Relaxed structures: Sc2VAsO8

In Sc2VAsO8, a fraction x of the Sc atoms was replaced by La. Every composition used one cell of 12 atoms with 2 of these sites, and the atoms and the lattice relaxed.

Sc2VAsO8 (I-4m2), relaxed in TPSS (VASP):
{"group": "I-4m2", "cell": {"a": 6.816, "c": 6.159}, "sites": [["As", "2c", 0, 0.5, 0.25], ["O", "8i", 0, 0.1914, 0.6826], ["O", "8i", 0, 0.3124, 0.0646], ["Sc", "2a", 0, 0, 0], ["Sc", "2d", 0, 0.5, 0.75], ["V", "2b", 0, 0, 0.5]]}

Sc2VAsO8 (I-4m2), relaxed in PBEsol+U (SIESTA):
{"group": "I-4m2", "cell": {"a": 6.755, "c": 6.137}, "sites": [["As", "2c", 0, 0.5, 0.25], ["O", "8i", 0, 0.1916, 0.6839], ["O", "8i", 0, 0.3113, 0.0617], ["Sc", "2a", 0, 0, 0], ["Sc", "2d", 0, 0.5, 0.75], ["V", "2b", 0, 0, 0.5]]}

LaScVAsO8 (I-4m2), relaxed in PBEsol (GPAW):
{"group": "I-4m2", "cell": {"a": 7.138, "c": 6.279}, "sites": [["As", "2c", 0, 0.5, 0.25], ["La", "2a", 0, 0, 0], ["O", "8i", 0, 0.192, 0.6654], ["O", "8i", 0, 0.3266, 0.0626], ["Sc", "2d", 0, 0.5, 0.75], ["V", "2b", 0, 0, 0.5]]}

LaScVAsO8 (I-4m2), relaxed in r2SCAN (VASP):
{"group": "I-4m2", "cell": {"a": 7.14, "c": 6.327}, "sites": [["As", "2c", 0, 0.5, 0.25], ["La", "2a", 0, 0, 0], ["O", "8i", 0, 0.1922, 0.6645], ["O", "8i", 0, 0.3268, 0.0676], ["Sc", "2d", 0, 0.5, 0.75], ["V", "2b", 0, 0, 0.5]]}

LaScVAsO8 (I-4m2), relaxed in TPSS (VASP):
{"group": "I-4m2", "cell": {"a": 7.195, "c": 6.341}, "sites": [["As", "2c", 0, 0.5, 0.25], ["La", "2a", 0, 0, 0], ["O", "8i", 0, 0.192, 0.6663], ["O", "8i", 0, 0.3271, 0.0641], ["Sc", "2d", 0, 0.5, 0.75], ["V", "2b", 0, 0, 0.5]]}

LaScVAsO8 (I-4m2), relaxed in PBEsol+U (SIESTA):
{"group": "I-4m2", "cell": {"a": 7.149, "c": 6.315}, "sites": [["As", "2c", 0, 0.5, 0.25], ["La", "2a", 0, 0, 0], ["O", "8i", 0, 0.1926, 0.6668], ["O", "8i", 0, 0.3267, 0.0607], ["Sc", "2d", 0, 0.5, 0.75], ["V", "2b", 0, 0, 0.5]]}

La2VAsO8 (I-4m2), relaxed in PBEsol (GPAW):
{"group": "I-4m2", "cell": {"a": 7.418, "c": 6.52}, "sites": [["As", "2c", 0, 0.5, 0.25], ["La", "2a", 0, 0, 0], ["La", "2d", 0, 0.5, 0.75], ["O", "8i", 0, 0.1777, 0.6679], ["O", "8i", 0, 0.3217, 0.0826], ["V", "2b", 0, 0, 0.5]]}

La2VAsO8 (I-4m2), relaxed in PBEsol+U (SIESTA):
{"group": "I-4m2", "cell": {"a": 7.439, "c": 6.56}, "sites": [["As", "2c", 0, 0.5, 0.25], ["La", "2a", 0, 0, 0], ["La", "2d", 0, 0.5, 0.75], ["O", "8i", 0, 0.1778, 0.6695], ["O", "8i", 0, 0.3215, 0.0813], ["V", "2b", 0, 0, 0.5]]}
